Relaxed structures from a DFT study of Mn on Ga's site at the intrinsic stacking fault on (111) in GaP (F-43m)

They can include metastable forms, forms that only their symmetry keeps from distorting, and reference structures, such as a clean host or a free molecule. Many lattices were held, and may come from another functional. Learned potentials proposed many of the starting structures, and made any amorphous part.

A periodic cell with the fault and a point defect at one site (95 Ga, 1 Mn and 96 P atoms, charge -1, net moment 5 μB), relaxed in r2SCAN:
192
Lattice="11.5961 -6.695 0 0 13.3901 0 0 0 25.2799" pbc="T T T"
Ga 0.001 0.001 -0.002
Ga 3.864 0.001 -0.002
Ga 1.932 3.347 -0.002
P 9.654 -3.342 2.335
P 5.808 3.354 2.335
P 1.933 10.032 2.336
P 5.793 -3.345 2.352
P 0.005 0.004 2.357
P 3.859 0.003 2.357
P 7.726 0.003 2.351
P 1.932 3.341 2.357
P 9.668 3.35 2.352
P 0 6.69 2.352
P 3.866 6.69 2.352
P 7.735 6.698 2.352
Ga 7.729 -4.458 3.142
Ga 5.79 -1.111 3.147
Ga 9.658 -1.116 3.141
Ga 7.733 2.237 3.141
Ga 1.933 5.571 3.147
Ga 5.804 5.579 3.141
Ga 9.671 5.584 3.148
Ga 0.004 8.923 3.142
Ga 3.862 8.923 3.142
Ga 11.578 -4.453 3.158
Ga 3.882 2.242 3.154
Ga 1.932 12.255 3.158
P 11.572 -4.45 5.495
P 5.787 -1.11 5.511
P 9.652 -1.106 5.506
P 3.896 2.25 5.491
P 7.745 2.238 5.506
P 11.594 2.217 5.506
P 1.933 5.567 5.511
P 5.81 5.59 5.506
P 9.673 5.585 5.511
P 3.867 8.913 5.506
P 7.717 8.933 5.506
P 1.931 12.249 5.495
Ga 9.667 -5.556 6.277
Ga 7.72 -2.225 6.287
Ga 11.578 -2.247 6.277
Mn 1.942 1.124 6.294
Ga 5.796 1.139 6.277
Ga 9.664 1.117 6.288
Ga 3.884 4.451 6.277
Ga 7.741 4.47 6.287
Ga 1.933 7.799 6.287
Ga 5.798 7.812 6.288
Ga 0.022 11.151 6.277
Ga 3.842 11.152 6.276
P 9.669 -5.58 8.655
P 3.863 -2.225 8.655
P 7.73 -2.23 8.659
P 1.933 1.117 8.692
P 5.791 1.115 8.655
P 9.664 1.116 8.659
P 0.004 4.459 8.655
P 3.86 4.459 8.655
P 7.731 4.464 8.659
P 1.933 7.81 8.659
P 5.798 7.812 8.659
P 0.002 11.165 8.655
Ga 5.791 -3.343 9.444
Ga 9.667 -3.349 9.444
Ga 7.724 0.005 9.444
Ga 5.794 3.346 9.444
Ga 9.67 3.352 9.444
Ga 0 6.687 9.444
Ga 3.866 6.687 9.444
Ga 7.737 6.7 9.444
Ga 1.932 10.047 9.444
Ga 0.019 0.012 9.461
Ga 3.846 0.011 9.462
Ga 1.932 3.326 9.463
P 5.799 -3.347 11.829
P 9.665 -3.348 11.831
P 3.873 -0.004 11.846
P 7.732 0 11.829
P 5.797 3.347 11.831
P 9.664 3.348 11.829
P 1.933 3.356 11.846
P 0 6.695 11.829
P 3.866 6.695 11.829
P 7.731 6.695 11.829
P 11.589 6.691 11.845
P 1.933 10.044 11.831
Ga 9.661 -5.579 12.63
Ga 3.867 -2.233 12.63
Ga 7.732 -2.232 12.622
Ga 1.933 1.116 12.62
Ga 5.801 1.116 12.63
Ga 9.664 1.116 12.621
Ga -0.001 4.465 12.63
Ga 3.866 4.465 12.63
Ga 7.73 4.463 12.622
Ga 1.933 7.812 12.622
Ga 5.798 7.811 12.621
Ga -0.001 11.156 12.63
P 9.662 -5.577 15.01
P 7.731 -2.231 15.005
P 11.594 -2.23 15.011
P 1.933 1.116 15.004
P 5.801 1.118 15.01
P 9.664 1.116 15.004
P 3.868 4.465 15.01
P 7.732 4.464 15.005
P 1.934 7.81 15.005
P 5.799 7.812 15.004
P 0.001 11.156 15.01
P 3.865 11.157 15.011
Ga 5.799 -3.348 15.796
Ga 9.662 -3.346 15.799
Ga 0.002 0.001 15.794
Ga 3.865 0.002 15.795
Ga 7.733 0.001 15.797
Ga 1.933 3.347 15.795
Ga 5.801 3.35 15.799
Ga 9.664 3.347 15.797
Ga 0 6.696 15.797
Ga 3.867 6.697 15.796
Ga 7.73 6.696 15.797
Ga 1.934 10.041 15.799
P 5.799 -3.348 18.163
P 9.663 -3.347 18.166
P 0.001 0 18.162
P 3.865 0 18.162
P 7.732 0 18.163
P 1.933 3.347 18.162
P 5.799 3.348 18.166
P 9.663 3.347 18.163
P 0 6.696 18.164
P 3.866 6.696 18.163
P 7.73 6.695 18.163
P 1.933 10.042 18.166
Ga 7.73 -4.464 18.955
Ga 1.933 -1.115 18.953
Ga 5.797 -1.115 18.951
Ga 9.664 -1.116 18.955
Ga 0.001 2.231 18.953
Ga 3.865 2.231 18.953
Ga 7.731 2.231 18.955
Ga 1.933 5.578 18.951
Ga 5.798 5.58 18.955
Ga 9.664 5.58 18.95
Ga -0.001 8.927 18.955
Ga 3.866 8.927 18.955
P 7.73 -4.463 21.32
P 1.932 -1.115 21.319
P 5.796 -1.115 21.315
P 9.663 -1.116 21.32
P 0 2.231 21.319
P 3.865 2.231 21.319
P 7.731 2.231 21.32
P 1.932 5.577 21.315
P 5.798 5.579 21.32
P 9.665 5.58 21.315
P 0 8.926 21.32
P 3.866 8.926 21.32
Ga 9.664 -5.58 22.111
Ga 3.865 -2.231 22.112
Ga 7.728 -2.23 22.108
Ga 1.933 1.116 22.115
Ga 5.797 1.115 22.112
Ga 9.663 1.116 22.113
Ga 0 4.462 22.112
Ga 3.864 4.463 22.112
Ga 7.734 4.465 22.108
Ga 1.933 7.807 22.108
Ga 5.798 7.81 22.114
Ga 0 11.159 22.111
P 9.665 -5.578 24.474
P 3.863 -2.23 24.474
P 7.725 -2.227 24.47
P 1.932 1.116 24.478
P 5.796 1.117 24.474
P 9.664 1.117 24.477
P 0 4.462 24.474
P 3.865 4.461 24.474
P 7.737 4.468 24.469
P 1.933 7.804 24.47
P 5.798 7.812 24.477
P 0.002 11.16 24.474
Ga 5.795 -3.345 25.269
Ga 9.656 -3.343 25.26
Ga 7.728 0.003 25.269
Ga 9.667 3.35 25.269
Ga 5.806 3.352 25.26
Ga 0 6.692 25.269
Ga 3.867 6.691 25.269
Ga 7.733 6.698 25.269
Ga 1.933 10.035 25.26

A periodic cell with the fault and a point defect at one site (95 Ga, 1 Mn and 96 P atoms, charge -1, net moment 5 μB), relaxed in r2SCAN:
192
Lattice="11.5961 -6.695 0 0 13.3901 0 0 0 25.2799" pbc="T T T"
P 9.666 -3.352 2.344
P 5.796 -3.347 2.347
P 3.858 -0.001 2.344
P 7.729 0.001 2.349
P 11.594 0 2.348
P 1.927 3.344 2.344
P 5.797 3.349 2.347
P 9.663 3.355 2.344
P 3.863 6.695 2.349
P 7.736 6.694 2.344
P 1.93 10.049 2.344
P -0.001 0.001 2.38
Ga 7.733 -4.465 3.127
Ga 11.595 -4.485 3.145
Ga 1.913 -1.104 3.145
Ga 5.79 -1.112 3.129
Ga 9.662 -1.123 3.129
Ga 3.86 2.23 3.127
Ga 7.736 2.237 3.129
Ga 11.595 2.237 3.127
Ga 1.931 5.572 3.129
Ga 5.804 5.584 3.129
Ga 9.682 5.591 3.145
Ga 3.857 8.931 3.129
P 7.731 -4.463 5.502
P 1.941 -1.12 5.519
P 5.797 -1.116 5.504
P 9.663 -1.114 5.504
P -0.001 2.243 5.519
P 3.863 2.232 5.502
P 7.728 2.233 5.503
P 11.595 2.234 5.502
P 1.93 5.581 5.504
P 5.796 5.579 5.503
P 9.653 5.575 5.519
P 3.866 8.928 5.504
Ga 9.664 -5.58 6.291
Ga 3.868 -2.233 6.3
Ga 7.731 -2.231 6.288
Ga 11.595 -2.227 6.299
Ga 1.93 1.116 6.292
Ga 5.796 1.116 6.288
Ga 9.662 1.119 6.288
Ga 3.863 4.464 6.288
Ga 7.726 4.463 6.3
Ga 1.932 7.814 6.288
Ga 5.798 7.811 6.288
Ga -0.001 11.162 6.291
P 9.662 -5.578 8.662
P 3.87 -2.233 8.668
P 7.732 -2.231 8.659
P 1.934 1.117 8.662
P 5.798 1.116 8.659
P 9.663 1.118 8.659
P 0 4.469 8.667
P 3.864 4.464 8.659
P 7.726 4.462 8.667
P 1.933 7.813 8.659
P 5.798 7.811 8.659
P 0 11.158 8.662
Ga 5.802 -3.348 9.457
Ga 9.663 -3.346 9.455
Ga 0 0.001 9.453
Ga 3.866 0.001 9.455
Ga 7.731 0.001 9.453
Ga 1.933 3.349 9.455
Ga 5.794 3.347 9.457
Ga 9.663 3.349 9.455
Ga 0 6.7 9.456
Ga 3.865 6.696 9.453
Ga 7.73 6.696 9.455
Ga 1.933 10.044 9.455
P 5.801 -3.347 11.835
P 9.664 -3.346 11.833
P 0.001 0.001 11.833
P 3.866 0.001 11.833
P 7.732 0.001 11.833
P 1.934 3.348 11.833
P 5.797 3.348 11.835
P 9.664 3.348 11.833
P 0.001 6.698 11.835
P 3.866 6.696 11.832
P 7.731 6.696 11.833
P 1.933 10.043 11.833
Ga 9.664 -5.578 12.631
Ga 3.866 -2.231 12.629
Ga 7.732 -2.23 12.632
Ga 1.933 1.117 12.631
Ga 5.799 1.116 12.632
Ga 9.663 1.117 12.632
Ga 0.001 4.464 12.629
Ga 3.865 4.465 12.632
Ga 7.731 4.464 12.629
Ga 1.934 7.812 12.632
Ga 5.799 7.811 12.632
Ga 0.001 11.159 12.631
P 9.665 -5.578 15.007
P 3.865 -2.229 15.003
P 7.732 -2.23 15.008
P 1.934 1.117 15.007
P 5.8 1.117 15.008
P 9.665 1.117 15.008
P 0.001 4.462 15.003
P 3.867 4.465 15.008
P 7.734 4.466 15.003
P 1.934 7.812 15.008
P 5.799 7.812 15.008
P 0.001 11.16 15.007
Ga 5.796 -3.344 15.798
Ga 9.665 -3.347 15.802
Ga 0.001 0.002 15.805
Ga 3.866 0.001 15.802
Ga 7.732 0.001 15.803
Ga 1.934 3.348 15.802
Ga 9.665 3.35 15.802
Ga 5.803 3.351 15.798
Ga 0.001 6.693 15.798
Ga 3.867 6.696 15.803
Ga 7.733 6.696 15.802
Ga 1.934 10.045 15.802
P 5.793 -3.343 18.158
P 9.665 -3.349 18.163
P 0.001 0 18.167
P 3.864 0.002 18.163
P 7.732 0.001 18.165
P 1.933 3.346 18.163
P 9.666 3.35 18.163
P 5.805 3.352 18.158
P 0.001 6.689 18.158
P 3.866 6.696 18.165
P 7.734 6.696 18.163
P 1.932 10.045 18.163
Ga 7.725 -4.459 18.949
Ga 3.873 2.236 18.949
Ga 0.001 8.92 18.948
Ga 1.933 -1.115 18.967
Ga 5.796 -1.113 18.957
Ga 9.664 -1.119 18.957
Ga 0.001 2.231 18.967
Ga 7.735 2.234 18.957
Ga 1.934 5.577 18.957
Ga 5.802 5.582 18.957
Ga 9.665 5.581 18.967
Ga 3.863 8.929 18.958
P 7.721 -4.458 21.304
P 1.927 -1.112 21.325
P 5.794 -1.113 21.32
P 9.663 -1.12 21.32
P 0 2.225 21.326
P 3.875 2.238 21.304
P 7.735 2.235 21.32
P 1.933 5.575 21.32
P 5.802 5.582 21.32
P 9.67 5.583 21.325
P 0 8.916 21.304
P 3.861 8.929 21.32
Ga 9.647 -5.569 22.126
Ga 3.858 -2.226 22.116
Ga 7.725 -2.232 22.11
Ga 1.95 1.126 22.126
Ga 5.801 1.121 22.11
Ga 9.666 1.112 22.11
Ga 0 4.455 22.115
Ga 3.871 4.464 22.109
Ga 7.739 4.469 22.115
Ga 1.93 7.807 22.11
Ga 5.796 7.816 22.11
Ga 0.001 11.138 22.125
P 9.638 -5.565 24.463
P 3.854 -2.225 24.479
P 7.718 -2.223 24.474
P 1.957 1.13 24.463
P 5.812 1.122 24.474
P 9.659 1.101 24.474
P -0.001 4.452 24.479
P 3.876 4.473 24.474
P 7.74 4.47 24.478
P 1.934 7.796 24.474
P 5.783 7.816 24.474
P 0 11.125 24.461
Ga 9.645 -3.362 25.245
Ga 3.861 0.023 25.245
Ga 1.95 3.333 25.245
Ga 9.683 3.339 25.245
Ga 7.734 6.719 25.245
Ga 1.911 10.033 25.245
Ga 5.786 -3.341 25.255
Ga 7.73 -0.001 25.257
Ga 11.595 -0.012 25.255
Ga 5.808 3.354 25.254
Ga 3.864 6.695 25.257
Mn 11.595 6.689 25.257
